Relaxed structures from a DFT study of PF adsorbed on Ni/Si-terminated NiSi(111)

They can include metastable forms and reference structures, such as a clean host or a free molecule. Learned potentials proposed many of the starting structures, and made any amorphous part.

A slab (FNi42PSi48), relaxed in rev-vdW-DF2 with the first 51 atoms held:
92
Lattice="12.2077 0 0 -3.6401 9.4845 0 0 0 25" pbc="T T F"
Si 10.925 0.632 6
Si 5.643 3.794 6
Si 0.36 6.955 6
Ni 10.224 2.833 6.214
Ni 4.942 5.995 6.214
Ni -0.341 9.156 6.214
Si 5.426 0.475 6.349
Si 0.144 3.637 6.349
Si 7.069 6.798 6.349
Si 1.746 1.488 6.425
Si 8.671 4.65 6.425
Si 3.389 7.811 6.425
Ni 3.874 2.291 6.56
Ni -1.409 5.453 6.56
Ni 5.516 8.614 6.56
Si 8.455 1.331 6.774
Si 3.172 4.492 6.774
Si -2.11 7.654 6.774
Ni 6.365 2.25 7.511
Ni 1.083 5.412 7.511
Ni 8.008 8.573 7.511
Ni -0.119 1.743 7.78
Ni 6.806 4.905 7.78
Ni 1.523 8.066 7.78
Si 9.998 2.662 8.517
Si 4.716 5.824 8.517
Si -0.567 8.985 8.517
Ni 2.372 1.702 8.731
Ni 9.297 4.863 8.731
Ni 4.015 8.025 8.731
Si 6.102 0.357 8.942
Si 4.499 2.505 8.866
Si 0.82 3.518 8.942
Si -0.783 5.667 8.866
Si 7.745 6.68 8.942
Si 6.142 8.828 8.866
Ni 8.229 1.16 9.077
Ni 2.947 4.321 9.077
Ni -2.336 7.483 9.077
Si 0.603 0.2 9.291
Si 7.528 3.361 9.291
Si 2.246 6.522 9.291
Ni 10.721 1.119 10.028
Ni 5.438 4.28 10.028
Ni 0.156 7.441 10.028
Ni 4.236 0.612 10.296
Ni -1.046 3.773 10.296
Ni 5.879 6.934 10.296
Si 2.147 1.531 11.033
Si 9.072 4.692 11.033
Si 3.789 7.854 11.033
Ni 6.73 0.565 11.227
Ni 8.381 6.872 11.201
Ni 1.435 3.725 11.252
Si 8.856 1.336 11.411
Si 3.572 4.505 11.414
Si -1.702 7.68 11.42
Si 5.185 2.369 11.48
Si -0.128 5.533 11.488
Si 6.811 8.693 11.482
Ni 0.374 0.004 11.573
Ni 7.317 3.194 11.616
Ni 2.008 6.332 11.584
Si -0.301 2.224 11.79
Si 6.591 5.394 11.795
Si 1.328 8.553 11.785
Ni 9.798 3.119 12.499
Ni 4.479 6.298 12.528
Ni -0.789 9.472 12.534
Ni 3.316 2.602 12.853
Ni -2.017 5.771 12.886
Ni 4.941 8.92 12.853
Si 8.121 6.736 13.494
Si 6.544 0.227 13.615
Si 1.287 3.409 13.648
Ni 5.712 2.498 13.738
Ni 0.432 5.637 13.711
Ni 7.35 8.857 13.754
Si 0.946 0.039 13.937
Si 2.585 6.316 13.937
Si 9.529 1.217 14.022
Ni -0.498 1.869 13.989
Si 7.864 2.95 14.005
Si 4.244 4.396 14.037
Ni 6.458 5.005 13.986
Si -1.021 7.595 14.028
Ni 1.175 8.152 13.972
Si 4.195 0.871 14.245
Si -1.113 4.054 14.33
Si 5.761 7.218 14.296
P 8.942 4.852 14.763
F 8.753 5.503 16.255

A slab (FNi42PSi48), relaxed in rev-vdW-DF2 with the first 51 atoms held:
92
Lattice="12.2077 0 0 -3.6401 9.4845 0 0 0 25" pbc="T T F"
Si 10.925 0.632 6
Si 5.643 3.794 6
Si 0.36 6.955 6
Ni 10.224 2.833 6.214
Ni 4.942 5.995 6.214
Ni -0.341 9.156 6.214
Si 5.426 0.475 6.349
Si 0.144 3.637 6.349
Si 7.069 6.798 6.349
Si 1.746 1.488 6.425
Si 8.671 4.65 6.425
Si 3.389 7.811 6.425
Ni 3.874 2.291 6.56
Ni -1.409 5.453 6.56
Ni 5.516 8.614 6.56
Si 8.455 1.331 6.774
Si 3.172 4.492 6.774
Si -2.11 7.654 6.774
Ni 6.365 2.25 7.511
Ni 1.083 5.412 7.511
Ni 8.008 8.573 7.511
Ni -0.119 1.743 7.78
Ni 6.806 4.905 7.78
Ni 1.523 8.066 7.78
Si 9.998 2.662 8.517
Si 4.716 5.824 8.517
Si -0.567 8.985 8.517
Ni 2.372 1.702 8.731
Ni 9.297 4.863 8.731
Ni 4.015 8.025 8.731
Si 6.102 0.357 8.942
Si 4.499 2.505 8.866
Si 0.82 3.518 8.942
Si -0.783 5.667 8.866
Si 7.745 6.68 8.942
Si 6.142 8.828 8.866
Ni 8.229 1.16 9.077
Ni 2.947 4.321 9.077
Ni -2.336 7.483 9.077
Si 0.603 0.2 9.291
Si 7.528 3.361 9.291
Si 2.246 6.522 9.291
Ni 10.721 1.119 10.028
Ni 5.438 4.28 10.028
Ni 0.156 7.441 10.028
Ni 4.236 0.612 10.296
Ni -1.046 3.773 10.296
Ni 5.879 6.934 10.296
Si 2.147 1.531 11.033
Si 9.072 4.692 11.033
Si 3.789 7.854 11.033
Ni 1.437 3.717 11.233
Ni 8.37 6.871 11.246
Ni 6.701 0.579 11.333
Si 8.872 1.362 11.382
Si 3.568 4.485 11.42
Si -1.696 7.654 11.427
Si 6.871 8.697 11.423
Si 5.165 2.387 11.475
Si -0.112 5.526 11.491
Ni 0.396 0 11.577
Ni 7.314 3.154 11.555
Ni 2.025 6.347 11.602
Si -0.321 2.223 11.793
Si 6.606 5.376 11.809
Si 1.327 8.547 11.805
Ni 4.484 6.272 12.505
Ni -0.802 9.458 12.545
Ni 9.741 3.136 12.606
Ni 4.979 8.878 12.631
Ni 3.313 2.595 12.881
Ni -1.999 5.766 12.863
Si 1.251 3.365 13.628
Si 8.163 6.613 13.64
Ni 5.794 2.568 13.73
Ni 0.418 5.629 13.726
Ni 7.333 8.807 13.708
Si 7.869 3.568 13.843
Si 0.917 0.014 13.935
Si 7.072 0.667 13.886
Si 9.515 1.158 13.958
Ni -0.518 1.83 13.982
Si 4.201 4.395 14.046
Ni 6.321 5.177 14.036
Si 2.563 6.195 13.979
Ni 1.11 8.091 13.985
Si 4.358 0.844 14.075
Si -1.078 7.534 14.076
Si -1.087 4.045 14.282
Si 5.605 7.367 14.302
P 3.411 8.119 15.057
F 2.937 8.183 16.621

A slab (FNi42PSi48), relaxed in rev-vdW-DF2 with the first 51 atoms held:
92
Lattice="12.2077 0 0 -3.6401 9.4845 0 0 0 25" pbc="T T F"
Si 10.925 0.632 6
Si 5.643 3.794 6
Si 0.36 6.955 6
Ni 10.224 2.833 6.214
Ni 4.942 5.995 6.214
Ni -0.341 9.156 6.214
Si 5.426 0.475 6.349
Si 0.144 3.637 6.349
Si 7.069 6.798 6.349
Si 1.746 1.488 6.425
Si 8.671 4.65 6.425
Si 3.389 7.811 6.425
Ni 3.874 2.291 6.56
Ni -1.409 5.453 6.56
Ni 5.516 8.614 6.56
Si 8.455 1.331 6.774
Si 3.172 4.492 6.774
Si -2.11 7.654 6.774
Ni 6.365 2.25 7.511
Ni 1.083 5.412 7.511
Ni 8.008 8.573 7.511
Ni -0.119 1.743 7.78
Ni 6.806 4.905 7.78
Ni 1.523 8.066 7.78
Si 9.998 2.662 8.517
Si 4.716 5.824 8.517
Si -0.567 8.985 8.517
Ni 2.372 1.702 8.731
Ni 9.297 4.863 8.731
Ni 4.015 8.025 8.731
Si 6.102 0.357 8.942
Si 4.499 2.505 8.866
Si 0.82 3.518 8.942
Si -0.783 5.667 8.866
Si 7.745 6.68 8.942
Si 6.142 8.828 8.866
Ni 8.229 1.16 9.077
Ni 2.947 4.321 9.077
Ni -2.336 7.483 9.077
Si 0.603 0.2 9.291
Si 7.528 3.361 9.291
Si 2.246 6.522 9.291
Ni 10.721 1.119 10.028
Ni 5.438 4.28 10.028
Ni 0.156 7.441 10.028
Ni 4.236 0.612 10.296
Ni -1.046 3.773 10.296
Ni 5.879 6.934 10.296
Si 2.147 1.531 11.033
Si 9.072 4.692 11.033
Si 3.789 7.854 11.033
Ni 6.72 0.561 11.226
Ni 1.441 3.737 11.249
Ni 8.364 6.873 11.244
Si 8.841 1.331 11.393
Si 3.585 4.506 11.419
Si -1.7 7.661 11.416
Si 5.18 2.365 11.494
Si -0.105 5.546 11.472
Si 6.811 8.686 11.454
Ni 7.314 3.168 11.573
Ni 2.023 6.33 11.596
Ni -3.237 9.477 11.567
Si -0.277 2.221 11.744
Si 6.576 5.391 11.79
Si 1.345 8.556 11.794
Ni 9.753 3.094 12.538
Ni -0.761 9.454 12.526
Ni 4.465 6.307 12.56
Ni -1.993 5.76 12.836
Ni 3.316 2.602 12.865
Ni 4.941 8.937 12.886
Si 6.586 0.31 13.648
Si 8.183 6.525 13.632
Ni 5.777 2.542 13.732
Si 1.311 3.457 13.668
Ni 0.421 5.646 13.746
Ni 7.446 8.776 13.661
Si 9.691 1.117 13.92
Ni -0.326 1.777 13.91
Si 7.847 3.506 13.92
Ni 6.317 5.104 13.992
Si 2.559 6.349 13.967
Si -1.022 7.532 14.016
Ni 1.168 8.177 13.983
Si -2.63 9.399 13.956
Si 4.17 4.396 14.056
Si 4.241 0.903 14.231
Si -1.112 4.032 14.167
Si 5.831 7.283 14.256
P 9.471 2.851 15.428
F 9.206 2.711 17.029

A slab (FNi42PSi48), relaxed in rev-vdW-DF2 with the first 51 atoms held:
92
Lattice="12.2077 0 0 -3.6401 9.4845 0 0 0 25" pbc="T T F"
Si 10.925 0.632 6
Si 5.643 3.794 6
Si 0.36 6.955 6
Ni 10.224 2.833 6.214
Ni 4.942 5.995 6.214
Ni -0.341 9.156 6.214
Si 5.426 0.475 6.349
Si 0.144 3.637 6.349
Si 7.069 6.798 6.349
Si 1.746 1.488 6.425
Si 8.671 4.65 6.425
Si 3.389 7.811 6.425
Ni 3.874 2.291 6.56
Ni -1.409 5.453 6.56
Ni 5.516 8.614 6.56
Si 8.455 1.331 6.774
Si 3.172 4.492 6.774
Si -2.11 7.654 6.774
Ni 6.365 2.25 7.511
Ni 1.083 5.412 7.511
Ni 8.008 8.573 7.511
Ni -0.119 1.743 7.78
Ni 6.806 4.905 7.78
Ni 1.523 8.066 7.78
Si 9.998 2.662 8.517
Si 4.716 5.824 8.517
Si -0.567 8.985 8.517
Ni 2.372 1.702 8.731
Ni 9.297 4.863 8.731
Ni 4.015 8.025 8.731
Si 6.102 0.357 8.942
Si 4.499 2.505 8.866
Si 0.82 3.518 8.942
Si -0.783 5.667 8.866
Si 7.745 6.68 8.942
Si 6.142 8.828 8.866
Ni 8.229 1.16 9.077
Ni 2.947 4.321 9.077
Ni -2.336 7.483 9.077
Si 0.603 0.2 9.291
Si 7.528 3.361 9.291
Si 2.246 6.522 9.291
Ni 10.721 1.119 10.028
Ni 5.438 4.28 10.028
Ni 0.156 7.441 10.028
Ni 4.236 0.612 10.296
Ni -1.046 3.773 10.296
Ni 5.879 6.934 10.296
Si 2.147 1.531 11.033
Si 9.072 4.692 11.033
Si 3.789 7.854 11.033
Ni 6.723 0.556 11.214
Ni 1.445 3.705 11.239
Ni 8.329 6.902 11.239
Si 8.862 1.294 11.432
Si 3.587 4.491 11.429
Si -0.057 5.53 11.424
Si -1.724 7.645 11.424
Si 5.163 2.363 11.484
Si 6.846 8.697 11.507
Ni 7.31 3.148 11.587
Ni 2.039 6.323 11.575
Ni -3.236 9.469 11.55
Si -0.332 2.212 11.803
Si 6.648 5.364 11.781
Si 1.343 8.55 11.784
Ni 9.768 3.09 12.511
Ni 4.505 6.29 12.538
Ni -0.793 9.45 12.582
Ni -1.942 5.679 12.657
Ni 3.282 2.598 12.87
Ni 5.002 8.887 12.902
Si 6.559 0.198 13.611
Si 1.245 3.489 13.626
Ni 5.693 2.449 13.718
Ni 0.444 5.659 13.702
Si 1.025 0.607 13.755
Ni 7.571 8.876 13.798
Si 2.598 6.343 13.932
Si -1.025 7.463 13.919
Si 9.529 1.206 14.041
Ni -0.601 2.07 14.042
Si 7.831 2.955 13.992
Si 4.246 4.376 14.038
Ni 6.491 4.876 13.971
Si 6.157 7.113 13.958
Ni 1.147 8.154 13.974
Si 4.196 0.861 14.301
Si -1.282 4.247 14.387
Si 8.746 5.285 14.434
P 9.042 7.56 14.85
F 9.087 7.93 16.436
